Relaxed structures from a DFT study of interstitial C near the interface of SiO2 on 4H-SiC(11-20)

They can include metastable forms and reference structures, such as a clean host or a free molecule. Learned potentials proposed many of the starting structures, and made any amorphous part.

A periodic cell (C81H4O57Si106, charge -1, net moment 1 μB), relaxed in r2SCAN:
248
Lattice="10.6618 0 0 0 10.0772 0 0.455 0.5969 26.1351" pbc="T T T"
C 8.092 2.12 0.512
Si 2.795 0.164 0.613
C 2.812 2.085 0.572
C 6.407 9.525 0.609
Si 8.106 0.218 0.71
Si 4.559 5.195 0.709
C 4.541 7.084 0.65
C 10.041 7.229 0.738
Si 6.332 7.629 0.656
Si 1.006 2.639 0.754
Si 6.317 2.731 0.759
C 0.919 4.536 0.761
C 6.325 4.603 0.802
Si 9.908 5.359 0.775
C 1.078 9.522 0.752
Si 1.167 7.676 0.879
Si 9.007 2.735 2.129
Si 0.113 0.177 2.217
Si 5.435 0.154 2.155
C 5.448 2.043 2.244
C 0.105 2.06 2.245
Si 3.683 2.673 2.174
C 3.671 4.556 2.223
C 7.258 7.112 2.21
Si 3.707 7.717 2.239
Si 9.033 7.776 2.229
C 3.663 9.621 2.182
C 9.002 9.663 2.219
C 9.013 4.625 2.254
Si 1.897 5.165 2.275
Si 7.235 5.228 2.298
C 1.971 7.035 2.357
Si 2.786 0.17 3.736
C 2.778 2.062 3.722
C 8.118 2.091 3.707
C 1.012 9.612 3.749
C 6.343 9.618 3.713
Si 8.113 0.198 3.752
Si 0.997 2.683 3.782
Si 6.336 2.685 3.775
C 1.001 4.564 3.8
C 6.334 4.575 3.799
Si 4.562 5.201 3.769
Si 9.894 5.215 3.797
C 4.597 7.101 3.753
C 9.899 7.117 3.772
Si 1.019 7.721 3.809
Si 6.364 7.734 3.758
Si 0.117 0.17 5.299
Si 5.448 0.167 5.279
C 0.112 2.06 5.308
C 5.448 2.061 5.302
Si 3.668 2.684 5.281
Si 9.001 2.695 5.285
C 3.671 4.573 5.296
C 9.002 4.581 5.316
Si 1.896 5.203 5.326
Si 7.225 5.208 5.33
C 1.902 7.099 5.324
C 7.234 7.105 5.299
Si 3.68 7.724 5.285
Si 9.004 7.734 5.309
C 3.672 9.613 5.272
C 8.996 9.626 5.287
Si 2.782 0.167 6.823
Si 8.109 0.173 6.835
C 2.78 2.06 6.813
C 8.11 2.067 6.824
Si 4.56 5.202 6.841
C 4.562 7.095 6.8
C 9.888 7.106 6.839
Si 1.005 7.725 6.85
Si 6.332 7.724 6.84
C 1.002 9.615 6.832
C 6.333 9.614 6.821
Si 1.002 2.687 6.852
Si 6.333 2.686 6.852
C 1.005 4.573 6.851
C 6.337 4.575 6.854
Si 9.892 5.208 6.856
Si 3.672 7.716 8.331
C 5.449 2.06 8.387
C 10.772 2.066 8.387
Si 3.666 2.682 8.366
Si 8.999 2.69 8.381
C 3.674 4.569 8.366
C 9.004 4.576 8.38
Si 1.897 5.201 8.395
Si 7.227 5.206 8.398
C 1.888 7.1 8.367
C 7.211 7.1 8.377
Si 8.977 7.727 8.374
C 3.67 9.605 8.351
C 8.993 9.618 8.366
Si 5.448 10.239 8.379
Si 10.77 10.253 8.378
C 4.564 7.085 9.834
C 2.769 2.037 9.874
C 8.118 2.063 9.922
Si 1.007 2.69 9.94
Si 6.338 2.684 9.946
C 1.015 4.572 9.927
C 6.355 4.576 9.932
Si 4.566 5.18 9.927
Si 9.902 5.206 9.92
C 9.852 7.101 9.891
Si 0.941 7.731 9.877
Si 6.336 7.718 9.941
C 0.988 9.621 9.906
C 6.341 9.606 9.916
Si 2.77 10.242 9.89
Si 8.118 10.243 9.922
Si 3.532 7.741 11.25
Si 3.67 2.637 11.412
C 3.696 4.476 11.413
C 1.79 7.108 11.359
C 3.667 9.606 11.419
C 5.453 2.037 11.48
C 10.782 2.078 11.509
Si 9.01 2.698 11.468
C 9.032 4.585 11.459
Si 1.955 5.214 11.468
Si 7.238 5.202 11.492
C 7.255 7.108 11.491
Si 9.042 7.729 11.474
C 9.014 9.619 11.454
Si 5.449 10.225 11.464
Si 10.793 10.252 11.477
C 3.965 6.795 12.642
C 2.753 2.001 12.912
C 8.109 2.053 13.002
Si 6.345 2.684 13.038
C 6.381 4.547 13.022
C 1.1 4.627 13.039
Si 9.964 5.233 12.979
C 9.976 7.115 13.019
Si 1.116 7.728 13.012
C 1.025 9.608 13.015
C 6.336 9.653 13.01
Si 2.798 10.194 12.996
Si 8.113 10.243 12.997
Si 1.047 2.729 13.06
Si 4.538 5.124 13.063
Si 6.534 7.787 13.11
C 5.053 6.919 13.554
Si 8.994 2.748 14.448
Si 3.573 2.551 14.452
C 9.051 4.623 14.498
Si 7.279 5.328 14.515
C 3.765 9.51 14.516
C 9.032 9.571 14.467
Si 10.727 10.236 14.51
C 5.378 2.036 14.575
C 10.742 2.048 14.588
C 3.71 4.429 14.632
Si 2.034 5.324 14.586
C 2.116 7.212 14.605
C 7.398 7.189 14.647
Si 9.121 7.712 14.591
Si 5.487 10.232 14.614
Si 3.959 7.671 14.718
H 8.544 9.955 15.37
H 2.891 1.981 15.63
O 1.008 4.999 15.817
O 3.035 9.505 15.823
O 5.511 2.683 15.892
O 6.417 5.027 15.875
Si 10.076 5.301 15.921
O 9.86 6.929 15.886
O 0.551 9.504 15.894
O 6.3 9.527 15.864
O 8.471 2.342 15.973
O 0.361 2.409 16.01
Si 4.993 4.261 15.993
Si 1.756 8.425 15.985
Si 6.384 7.881 16.09
O 4.797 7.438 16.16
Si 9.707 2.797 16.947
O 9.649 4.416 17.234
O 4.37 4.588 17.444
O 1.66 7.66 17.4
O 7.118 7.558 17.51
O 9.682 2.051 18.354
Si 4.589 4.271 18.994
Si 1.774 7.821 18.988
Si 7.248 8.192 18.988
O 8.669 8.979 19.066
O 5.908 9.093 19.19
O 4.095 2.782 19.306
O 3.364 8.01 19.257
O 6.153 4.35 19.381
O 0.712 8.97 19.439
O 3.698 10.413 19.642
Si 9.349 2.142 19.925
O 3.759 5.286 19.914
O 1.424 6.495 19.865
Si 4.447 9.028 19.872
Si 9.914 9.275 20.072
Si 3.329 1.748 20.245
O 1.748 2.052 20.227
O 7.793 2.456 20.189
O 7.272 7.138 20.209
O 9.781 0.729 20.547
O 10.2 3.272 20.704
Si 6.9 3.706 20.664
Si 2.493 5.716 20.809
Si 1.012 3.014 21.297
O 7.772 4.87 21.35
O 1.765 4.431 21.446
O 9.777 8.432 21.434
O 4.645 8.663 21.437
Si 7.221 6.357 21.618
O 3.728 1.787 21.809
O 5.825 3.257 21.765
O 3.061 6.624 22.03
O 5.699 6.365 22.184
Si 4.45 7.378 22.394
Si 5.012 2.215 22.669
O 1.007 2.308 22.768
O 8.161 6.986 22.772
Si 9.012 8.355 22.842
O 5.911 0.927 22.98
O 7.994 9.568 23.14
Si 7.197 0.662 23.921
O 8.084 2.025 23.921
O 4.435 7.898 23.919
O 4.539 2.903 24.039
O 10.037 3.779 24.04
O 10.152 8.279 23.988
Si 0.854 3.135 24.148
O 2.222 4.02 24.329
O 7.586 4.561 24.427
Si 8.641 3.306 24.741
Si 3.633 3.669 25.116
Si 3.96 8.358 25.378
Si 10.299 8.988 25.419
O 6.47 10.477 25.374
O 4.308 5.101 25.519
Si 7.757 5.799 25.494
O 7.437 7.423 25.457
O 0.963 9.963 25.525
O 3.864 9.997 25.472
O 9.142 10.12 25.523
O 0.753 2.452 25.619
H 6.006 2.888 25.729
O 9.368 5.66 25.669
O 2.467 7.752 25.69
H 1.9 5.531 26.026

A periodic cell (C81H4O57Si106), relaxed in r2SCAN:
248
Lattice="10.6618 0 0 0 10.0772 0 0.455 0.5969 26.1351" pbc="T T T"
C 8.109 2.138 0.501
Si 2.807 0.179 0.608
C 2.807 2.1 0.592
C 4.558 7.095 0.638
Si 6.349 7.645 0.634
C 6.426 9.54 0.584
Si 8.126 0.235 0.686
Si 6.334 2.747 0.743
Si 4.576 5.202 0.689
C 10.055 7.247 0.713
C 1.091 9.537 0.739
Si 1.01 2.656 0.755
C 0.936 4.554 0.753
C 6.343 4.619 0.789
Si 9.926 5.378 0.758
Si 1.179 7.694 0.869
Si 5.456 0.174 2.135
Si 9.023 2.754 2.115
Si 0.131 0.196 2.204
C 0.117 2.079 2.244
C 5.465 2.062 2.232
Si 3.699 2.693 2.17
C 3.691 4.576 2.213
C 9.034 4.646 2.241
C 7.277 7.132 2.193
Si 3.728 7.734 2.229
Si 9.053 7.796 2.207
C 3.684 9.638 2.175
C 9.02 9.682 2.204
Si 1.919 5.187 2.261
Si 7.256 5.248 2.281
C 1.991 7.057 2.349
Si 2.812 0.191 3.728
Si 8.137 0.22 3.736
C 2.802 2.083 3.722
C 8.139 2.113 3.697
Si 6.39 7.757 3.739
C 1.038 9.634 3.743
C 6.367 9.641 3.7
Si 1.02 2.705 3.768
Si 6.358 2.707 3.757
C 1.026 4.587 3.789
C 6.359 4.597 3.786
Si 4.588 5.224 3.754
Si 9.92 5.239 3.778
C 4.623 7.123 3.751
C 9.925 7.141 3.758
Si 1.046 7.745 3.8
Si 0.146 0.194 5.288
Si 5.478 0.192 5.263
C 0.139 2.084 5.295
C 5.475 2.085 5.291
Si 3.697 2.708 5.269
Si 9.028 2.719 5.266
C 3.7 4.599 5.29
C 9.031 4.606 5.303
Si 1.926 5.229 5.308
Si 7.255 5.234 5.308
C 1.936 7.125 5.322
C 7.267 7.131 5.284
Si 3.714 7.749 5.285
Si 9.037 7.76 5.293
C 3.702 9.638 5.271
C 9.027 9.651 5.279
Si 2.816 0.193 6.817
Si 8.145 0.2 6.823
C 2.811 2.088 6.809
C 8.14 2.093 6.811
Si 1.033 2.712 6.824
Si 6.364 2.713 6.83
C 1.038 4.601 6.838
C 6.369 4.602 6.839
Si 4.595 5.232 6.827
Si 9.925 5.237 6.833
C 4.602 7.127 6.817
C 9.93 7.134 6.831
Si 1.046 7.754 6.845
Si 6.376 7.754 6.82
C 1.038 9.641 6.832
C 6.368 9.642 6.812
Si 3.702 2.711 8.349
Si 0.15 0.198 8.376
Si 5.482 0.196 8.361
C 5.478 2.09 8.37
C 10.805 2.091 8.354
Si 9.03 2.717 8.355
C 3.708 4.601 8.362
C 9.038 4.606 8.363
Si 1.933 5.236 8.368
Si 7.263 5.236 8.369
C 1.939 7.131 8.374
C 7.27 7.132 8.357
Si 3.715 7.751 8.352
Si 9.044 7.759 8.369
C 3.705 9.639 8.358
C 9.034 9.647 8.369
C 2.811 2.084 9.876
C 8.135 2.095 9.896
Si 1.034 2.715 9.881
Si 6.362 2.716 9.914
C 1.047 4.606 9.898
C 6.378 4.605 9.908
Si 4.603 5.23 9.9
Si 9.935 5.241 9.891
C 4.614 7.124 9.875
C 9.944 7.137 9.905
Si 1.054 7.76 9.909
Si 6.39 7.757 9.895
C 1.037 9.647 9.928
C 6.371 9.646 9.906
Si 2.816 10.268 9.903
Si 8.148 10.278 9.914
C 10.79 2.098 11.4
Si 3.689 2.701 11.413
Si 9.026 2.723 11.424
C 3.71 4.585 11.435
C 9.052 4.614 11.422
Si 1.947 5.241 11.43
Si 7.274 5.239 11.438
C 1.954 7.135 11.435
C 7.309 7.138 11.424
Si 3.732 7.74 11.403
C 3.71 9.628 11.443
C 5.471 2.097 11.465
Si 9.078 7.773 11.453
C 9.032 9.659 11.465
Si 5.478 10.283 11.451
Si 10.808 10.282 11.485
C 2.744 2.045 12.891
Si 1.018 2.733 12.905
Si 9.962 5.277 12.933
C 4.69 7.058 12.864
Si 6.414 7.787 12.931
C 8.136 2.104 12.983
Si 6.362 2.716 13.024
C 1.088 4.632 12.974
C 6.387 4.603 12.99
Si 4.612 5.177 12.978
C 9.981 7.154 13.003
Si 1.11 7.748 13.004
C 6.345 9.673 12.993
Si 2.796 10.241 12.985
Si 8.148 10.281 13.026
C 1.039 9.639 13.052
C 10.699 2.376 14.406
Si 3.586 2.6 14.415
Si 8.962 2.914 14.422
C 8.988 4.731 14.423
Si 3.893 7.668 14.359
C 5.379 2.05 14.548
Si 1.999 5.268 14.544
Si 7.265 5.378 14.459
C 2.137 7.122 14.483
C 7.267 7.225 14.488
C 3.724 9.51 14.481
C 9.056 9.602 14.519
C 3.743 4.49 14.578
Si 9.046 7.726 14.554
Si 5.457 10.234 14.586
Si 10.853 10.032 14.697
H 8.543 9.953 15.422
C 0.41 1.608 15.466
H 2.919 2.08 15.625
O 4.77 7.268 15.716
O 0.933 4.963 15.752
O 6.441 5.027 15.823
O 2.982 9.432 15.771
O 8.329 2.435 15.869
O 5.48 2.692 15.867
Si 9.997 5.291 15.874
O 9.661 6.885 15.878
O 0.482 8.974 15.909
O 6.198 9.491 15.858
Si 5.01 4.283 15.991
Si 6.298 7.843 15.963
Si 1.867 8.185 15.975
O 10.653 1.843 16.733
Si 9.325 2.795 17.102
O 9.576 4.402 17.173
O 1.855 7.358 17.352
O 6.926 7.463 17.413
O 4.471 4.586 17.472
O 8.799 2.326 18.511
Si 1.822 7.663 18.936
Si 7.195 8.062 18.904
O 8.652 8.782 18.927
Si 4.628 4.185 19.024
O 3.379 7.978 19.234
O 5.919 9.022 19.191
O 3.897 2.79 19.274
O 0.681 8.779 19.253
O 6.186 4.038 19.438
O 3.763 10.395 19.578
O 3.898 5.279 19.949
O 1.496 6.368 19.852
Si 4.452 8.992 19.866
Si 9.904 9.159 19.903
Si 9.135 2.09 20.064
O 7.232 6.986 20.105
O 9.792 0.649 20.225
Si 3.281 1.673 20.232
O 1.682 1.858 20.258
O 10.171 3.164 20.688
O 7.709 2.264 20.792
Si 2.569 5.609 20.81
Si 6.821 3.609 20.874
Si 0.989 2.903 21.276
O 1.83 4.284 21.349
O 7.722 4.825 21.408
O 9.794 8.466 21.352
O 4.591 8.642 21.435
Si 7.214 6.338 21.589
O 3.707 1.696 21.789
O 5.631 3.372 21.916
O 3.073 6.533 22.049
O 5.713 6.39 22.192
Si 4.434 7.353 22.399
Si 4.929 2.166 22.713
O 8.186 7.025 22.679
O 0.987 2.276 22.782
Si 9.039 8.39 22.772
O 5.92 0.933 22.951
O 8.028 9.608 23.084
Si 7.212 0.676 23.888
O 8.087 2.045 23.917
O 4.42 7.897 23.913
O 10.168 8.313 23.935
O 10.044 3.795 24.025
O 4.434 2.746 24.118
Si 0.854 3.139 24.144
O 2.216 4.035 24.319
O 7.597 4.582 24.413
Si 8.65 3.325 24.728
Si 3.61 3.662 25.134
O 6.489 10.474 25.344
O 7.453 7.438 25.435
Si 3.968 8.371 25.372
Si 10.318 9.004 25.381
O 4.332 5.083 25.502
Si 7.774 5.816 25.482
O 0.982 9.98 25.509
O 3.879 10.01 25.47
O 9.161 10.135 25.5
O 0.755 2.47 25.621
H 6.024 2.901 25.712
O 9.384 5.674 25.655
O 2.479 7.763 25.688
H 1.915 5.543 26.015

A periodic cell (C81H4O57Si106, charge +1, net moment 1 μB), relaxed in r2SCAN:
248
Lattice="10.6618 0 0 0 10.0772 0 0.455 0.5969 26.1351" pbc="T T T"
C 8.105 2.13 0.501
Si 2.802 0.173 0.604
C 2.803 2.094 0.597
C 4.553 7.088 0.626
Si 6.345 7.638 0.628
C 6.42 9.533 0.582
Si 8.121 0.227 0.683
Si 6.33 2.739 0.741
Si 4.575 5.196 0.685
C 10.051 7.237 0.712
C 1.087 9.528 0.735
Si 1.008 2.65 0.763
C 0.934 4.546 0.76
C 6.34 4.611 0.789
Si 9.924 5.368 0.757
Si 1.175 7.684 0.864
Si 5.453 0.164 2.131
Si 9.02 2.744 2.114
Si 0.128 0.185 2.2
C 5.464 2.052 2.232
Si 3.698 2.684 2.17
C 3.69 4.566 2.212
C 9.031 4.635 2.242
C 7.274 7.122 2.189
Si 3.725 7.724 2.219
Si 9.05 7.785 2.202
C 3.681 9.629 2.171
C 9.017 9.672 2.201
C 0.114 2.068 2.25
Si 1.918 5.177 2.261
Si 7.254 5.238 2.278
C 1.989 7.046 2.345
Si 2.81 0.179 3.721
Si 8.135 0.207 3.729
C 2.802 2.071 3.724
C 8.138 2.1 3.699
C 4.621 7.111 3.746
Si 6.388 7.745 3.731
C 1.037 9.621 3.738
C 6.365 9.628 3.696
Si 1.02 2.693 3.77
Si 6.358 2.694 3.754
C 1.026 4.574 3.793
C 6.358 4.584 3.786
Si 4.588 5.212 3.75
Si 9.92 5.226 3.775
C 9.925 7.127 3.753
Si 1.045 7.732 3.794
Si 0.146 0.179 5.278
Si 5.477 0.177 5.254
C 0.14 2.069 5.303
C 5.476 2.07 5.292
Si 3.698 2.694 5.266
Si 9.029 2.704 5.263
C 3.701 4.584 5.291
C 9.032 4.591 5.304
Si 1.928 5.214 5.307
Si 7.256 5.219 5.303
C 1.936 7.109 5.319
C 7.267 7.115 5.279
Si 3.713 7.734 5.276
Si 9.037 7.745 5.283
C 3.703 9.622 5.266
C 9.027 9.636 5.272
Si 2.817 0.176 6.806
Si 8.145 0.182 6.809
C 2.814 2.07 6.813
C 8.144 2.076 6.815
Si 1.036 2.695 6.828
Si 6.368 2.696 6.824
C 1.041 4.583 6.845
C 6.371 4.585 6.839
Si 4.598 5.215 6.821
Si 9.928 5.219 6.828
C 4.603 7.109 6.813
C 9.932 7.115 6.824
Si 1.047 7.736 6.835
Si 6.377 7.737 6.809
C 1.039 9.624 6.822
C 6.369 9.625 6.804
Si 3.707 2.692 8.345
Si 3.718 7.731 8.343
Si 5.483 10.253 8.345
C 0.149 2.071 8.374
C 5.483 2.07 8.371
Si 9.036 2.698 8.354
C 3.713 4.58 8.366
C 9.043 4.586 8.366
Si 1.939 5.215 8.368
Si 7.268 5.216 8.362
C 1.942 7.109 8.371
C 7.272 7.111 8.351
Si 9.045 7.738 8.352
C 3.708 9.619 8.35
C 9.036 9.627 8.354
Si 0.151 10.255 8.355
C 2.819 2.062 9.883
C 8.147 2.072 9.908
Si 1.045 2.696 9.898
Si 6.373 2.694 9.907
C 1.055 4.582 9.915
C 6.385 4.582 9.909
Si 4.61 5.209 9.895
Si 9.941 5.217 9.887
C 4.616 7.101 9.873
C 9.947 7.112 9.891
Si 1.058 7.732 9.897
Si 6.39 7.734 9.88
C 1.042 9.623 9.902
C 6.372 9.623 9.892
Si 2.82 10.246 9.884
Si 8.148 10.255 9.885
Si 3.711 2.682 11.404
Si 9.036 2.703 11.434
C 3.725 4.563 11.444
C 9.062 4.587 11.431
Si 1.96 5.21 11.441
Si 7.282 5.215 11.431
C 1.958 7.103 11.435
C 7.306 7.111 11.416
Si 3.736 7.713 11.399
Si 9.075 7.742 11.42
C 3.711 9.603 11.429
C 9.034 9.632 11.431
Si 5.476 10.255 11.426
Si 10.81 10.258 11.428
C 5.488 2.071 11.466
C 10.805 2.08 11.457
C 2.779 2.027 12.899
Si 1.075 2.714 12.949
Si 9.979 5.238 12.932
C 4.679 7.038 12.878
Si 6.414 7.747 12.924
C 8.149 2.068 13.008
Si 6.376 2.696 13.02
C 1.106 4.606 13.023
C 6.409 4.577 12.997
Si 4.627 5.162 12.985
C 9.982 7.121 12.97
Si 1.106 7.729 12.98
C 1.04 9.617 12.975
C 6.339 9.638 12.966
Si 2.812 10.222 12.961
Si 8.113 10.246 12.957
Si 3.626 2.599 14.41
Si 3.886 7.666 14.379
C 9.021 9.589 14.442
C 5.406 2.036 14.547
C 10.799 2.056 14.525
Si 9.019 2.778 14.465
C 9.069 4.634 14.458
Si 7.308 5.317 14.463
C 2.094 7.181 14.518
C 7.296 7.175 14.479
Si 9.051 7.72 14.484
C 3.748 9.51 14.463
Si 10.746 10.158 14.456
C 3.758 4.493 14.594
Si 2.013 5.299 14.587
Si 5.48 10.215 14.559
H 8.538 9.945 15.359
H 2.945 2.073 15.619
O 4.788 7.252 15.713
C 0.71 2.179 15.799
O 0.945 4.949 15.8
O 6.484 5 15.836
O 9.772 6.97 15.803
O 0.595 9.46 15.836
O 3.08 9.469 15.789
O 6.231 9.464 15.819
O 5.526 2.683 15.863
Si 10.021 5.362 15.882
Si 1.817 8.382 15.946
O 8.475 2.398 15.982
Si 5.04 4.273 15.999
Si 6.321 7.816 15.958
O 10.904 2.406 16.939
Si 9.288 3.01 17.236
O 9.476 4.61 17.23
O 1.666 7.561 17.312
O 6.959 7.459 17.404
O 4.476 4.585 17.462
O 8.833 2.412 18.595
Si 1.761 7.739 18.92
Si 7.179 8.083 18.902
O 8.627 8.827 18.934
Si 4.599 4.201 19.026
O 5.88 9.025 19.135
O 3.337 8.007 19.153
O 3.857 2.812 19.264
O 0.651 8.858 19.313
O 6.154 4.044 19.445
O 3.718 10.416 19.53
O 1.461 6.399 19.78
Si 4.412 9.01 19.814
O 3.862 5.316 19.912
Si 9.857 9.189 19.948
O 7.217 7.017 20.107
Si 3.248 1.684 20.218
Si 9.107 2.125 20.169
O 9.736 0.674 20.287
O 1.649 1.892 20.253
O 7.655 2.285 20.828
O 10.142 3.192 20.781
Si 2.528 5.653 20.767
Si 6.767 3.633 20.898
Si 0.988 2.932 21.302
O 1.804 4.327 21.322
O 7.678 4.847 21.409
O 9.744 8.454 21.366
O 4.55 8.664 21.381
Si 7.172 6.362 21.591
O 3.691 1.68 21.766
O 5.569 3.395 21.926
O 3.018 6.589 21.998
O 5.66 6.413 22.155
Si 4.388 7.387 22.366
Si 4.894 2.162 22.713
O 8.135 7.028 22.698
O 1.025 2.292 22.795
Si 9.002 8.384 22.795
O 5.903 0.944 22.945
O 8.001 9.61 23.09
Si 7.19 0.683 23.89
O 8.075 2.043 23.914
O 4.387 7.921 23.881
O 10.146 8.301 23.939
O 10.038 3.781 24.021
O 4.392 2.723 24.12
Si 0.854 3.146 24.159
O 2.205 4.055 24.336
O 7.592 4.576 24.411
Si 8.644 3.319 24.729
Si 3.599 3.661 25.141
O 6.476 10.475 25.346
O 7.454 7.431 25.433
Si 3.958 8.369 25.359
Si 10.311 8.996 25.382
O 4.335 5.075 25.498
Si 7.772 5.808 25.48
O 0.976 9.971 25.506
O 3.872 10.007 25.466
O 9.156 10.128 25.498
O 0.752 2.466 25.629
H 6.017 2.896 25.71
O 9.382 5.66 25.655
O 2.473 7.753 25.683
H 1.913 5.536 26.022

A periodic cell (C81H4O57Si106, charge +1, net moment 1 μB), relaxed in r2SCAN:
248
Lattice="10.6618 0 0 0 10.0772 0 0.455 0.5969 26.1351" pbc="T T T"
C 8.104 2.146 0.507
Si 2.801 0.188 0.613
C 2.803 2.108 0.601
C 4.553 7.103 0.644
Si 6.344 7.653 0.638
C 6.42 9.548 0.589
Si 8.121 0.243 0.69
Si 6.33 2.755 0.747
Si 4.572 5.211 0.692
C 10.05 7.254 0.721
C 1.086 9.545 0.746
Si 1.007 2.666 0.765
C 0.932 4.562 0.762
C 6.338 4.626 0.795
Si 9.922 5.386 0.762
Si 1.174 7.701 0.874
Si 5.451 0.182 2.138
Si 9.018 2.763 2.119
Si 0.126 0.204 2.209
C 5.461 2.07 2.239
Si 3.695 2.701 2.174
C 3.687 4.584 2.22
C 9.029 4.654 2.248
C 7.272 7.14 2.2
Si 3.723 7.742 2.232
Si 9.048 7.804 2.212
C 3.679 9.647 2.182
C 9.014 9.69 2.211
C 0.112 2.087 2.254
Si 1.915 5.196 2.266
Si 7.251 5.256 2.284
C 1.986 7.065 2.356
Si 2.807 0.2 3.731
Si 8.132 0.229 3.739
C 2.798 2.092 3.73
C 8.135 2.121 3.705
Si 6.385 7.765 3.741
C 6.362 9.649 3.707
Si 1.016 2.714 3.774
Si 6.354 2.715 3.76
C 1.022 4.595 3.798
C 6.354 4.605 3.793
Si 4.584 5.233 3.757
Si 9.916 5.247 3.781
C 4.618 7.132 3.758
C 9.921 7.149 3.765
Si 1.041 7.753 3.804
C 1.033 9.642 3.751
Si 0.141 0.202 5.291
Si 5.473 0.201 5.264
C 0.135 2.092 5.305
C 5.471 2.093 5.299
Si 3.693 2.717 5.271
Si 9.024 2.728 5.268
C 3.696 4.607 5.297
C 9.027 4.614 5.311
Si 1.923 5.238 5.311
Si 7.251 5.242 5.309
C 1.931 7.133 5.331
C 7.262 7.139 5.291
Si 3.709 7.758 5.287
Si 9.032 7.769 5.295
C 3.698 9.646 5.279
C 9.022 9.659 5.286
Si 2.811 0.202 6.818
Si 8.139 0.208 6.823
C 2.807 2.096 6.817
C 8.136 2.101 6.82
Si 1.03 2.721 6.827
Si 6.361 2.721 6.83
C 1.034 4.61 6.847
C 6.365 4.61 6.847
Si 4.592 5.241 6.827
Si 9.922 5.246 6.834
C 4.597 7.135 6.825
C 9.926 7.142 6.838
Si 1.041 7.763 6.847
Si 6.371 7.763 6.821
C 1.033 9.65 6.841
C 6.364 9.65 6.818
Si 3.699 2.72 8.347
Si 5.477 0.203 8.36
Si 10.806 0.206 8.376
C 5.474 2.098 8.377
C 10.801 2.099 8.367
Si 9.026 2.726 8.356
C 3.705 4.609 8.37
C 9.035 4.614 8.371
Si 1.931 5.246 8.368
Si 7.26 5.245 8.369
C 1.934 7.14 8.383
C 7.265 7.139 8.365
Si 3.711 7.76 8.353
Si 9.039 7.766 8.368
C 3.7 9.647 8.366
C 9.029 9.655 8.375
C 2.808 2.092 9.883
C 8.133 2.102 9.906
Si 1.034 2.726 9.881
Si 6.36 2.724 9.912
C 1.046 4.615 9.909
C 6.376 4.612 9.915
Si 4.602 5.239 9.899
Si 9.932 5.249 9.891
C 4.609 7.132 9.884
C 9.94 7.144 9.911
Si 1.049 7.769 9.91
Si 6.385 7.763 9.894
C 1.031 9.657 9.938
C 6.365 9.653 9.912
Si 2.812 10.276 9.901
Si 8.141 10.284 9.909
C 10.786 2.11 11.424
Si 3.694 2.712 11.405
Si 9.02 2.734 11.424
C 3.712 4.595 11.443
C 9.05 4.62 11.432
Si 7.27 5.246 11.438
Si 1.953 5.258 11.426
C 1.95 7.149 11.447
C 7.302 7.143 11.432
Si 3.73 7.747 11.408
Si 9.069 7.776 11.447
Si 5.471 10.285 11.449
C 5.469 2.101 11.471
C 3.702 9.636 11.45
C 9.027 9.664 11.468
Si 10.8 10.29 11.481
C 2.75 2.057 12.894
Si 1.059 2.784 12.87
Si 9.963 5.282 12.931
C 4.68 7.063 12.879
Si 6.408 7.782 12.937
C 8.123 2.096 12.991
Si 6.344 2.72 13.026
C 6.39 4.604 13
C 1.095 4.658 12.987
Si 4.612 5.185 12.985
C 9.974 7.159 13.005
Si 1.103 7.753 13.011
C 6.334 9.671 12.998
Si 2.796 10.248 12.986
Si 8.124 10.272 13.01
C 1.025 9.656 13.065
C 10.745 2.401 14.409
Si 3.584 2.616 14.418
Si 8.919 2.886 14.424
C 9.018 4.704 14.443
Si 3.885 7.678 14.375
Si 7.266 5.366 14.47
C 2.116 7.149 14.511
C 7.27 7.215 14.499
Si 9.039 7.722 14.545
C 3.718 9.521 14.487
C 9.027 9.61 14.519
C 5.369 2.053 14.559
C 3.746 4.501 14.592
Si 2.01 5.288 14.563
Si 5.453 10.235 14.591
Si 10.801 10.026 14.67
H 8.508 9.942 15.425
C 0.379 1.699 15.52
H 2.869 2.088 15.608
O 4.768 7.276 15.727
O 0.941 4.931 15.761
O 6.453 5.015 15.836
O 2.979 9.468 15.776
O 8.392 2.417 15.907
O 5.478 2.693 15.879
Si 10.016 5.308 15.888
O 9.706 6.906 15.859
O 6.203 9.491 15.855
Si 5.012 4.287 16.012
Si 6.299 7.843 15.983
Si 1.857 8.232 15.999
O 0.497 9.097 15.95
O 10.727 1.911 16.767
Si 9.334 2.841 17.163
O 9.581 4.438 17.198
O 1.808 7.391 17.358
O 6.938 7.465 17.421
O 4.465 4.595 17.482
O 8.838 2.317 18.544
Si 7.188 8.07 18.922
O 8.642 8.797 18.939
Si 4.615 4.191 19.041
Si 1.804 7.677 18.955
O 3.365 7.989 19.221
O 5.903 9.022 19.18
O 3.877 2.798 19.273
O 0.665 8.792 19.271
O 6.176 4.038 19.44
O 3.751 10.403 19.57
O 1.485 6.371 19.853
Si 4.438 8.999 19.866
Si 9.888 9.156 19.934
O 3.887 5.292 19.954
Si 9.132 2.088 20.121
O 7.226 6.995 20.119
Si 3.269 1.677 20.238
O 9.778 0.644 20.271
O 1.669 1.866 20.263
O 10.164 3.169 20.726
O 7.689 2.269 20.798
Si 2.558 5.618 20.822
Si 6.803 3.617 20.886
Si 0.99 2.906 21.3
O 1.826 4.289 21.357
O 7.708 4.83 21.412
O 9.776 8.443 21.366
O 4.579 8.647 21.43
Si 7.199 6.343 21.606
O 3.699 1.694 21.791
O 5.607 3.378 21.917
O 3.056 6.55 22.052
O 5.694 6.394 22.192
Si 4.42 7.364 22.405
Si 4.917 2.168 22.721
O 8.166 7.023 22.702
O 0.995 2.276 22.8
Si 9.024 8.386 22.793
O 5.915 0.94 22.954
O 8.02 9.611 23.09
Si 7.205 0.682 23.895
O 8.08 2.051 23.92
O 4.413 7.911 23.915
O 10.16 8.314 23.946
O 10.039 3.796 24.027
O 4.422 2.749 24.124
Si 0.849 3.144 24.159
O 2.208 4.044 24.331
O 7.591 4.588 24.418
Si 8.644 3.33 24.732
Si 3.604 3.67 25.141
O 7.451 7.446 25.442
Si 3.962 8.381 25.378
Si 10.313 9.011 25.389
O 6.482 10.481 25.35
O 4.328 5.09 25.507
Si 7.77 5.822 25.486
O 0.976 9.987 25.517
O 3.874 10.019 25.477
O 9.155 10.142 25.505
O 0.747 2.478 25.636
H 6.017 2.906 25.719
O 9.38 5.678 25.66
O 2.474 7.77 25.695
H 1.912 5.55 26.023
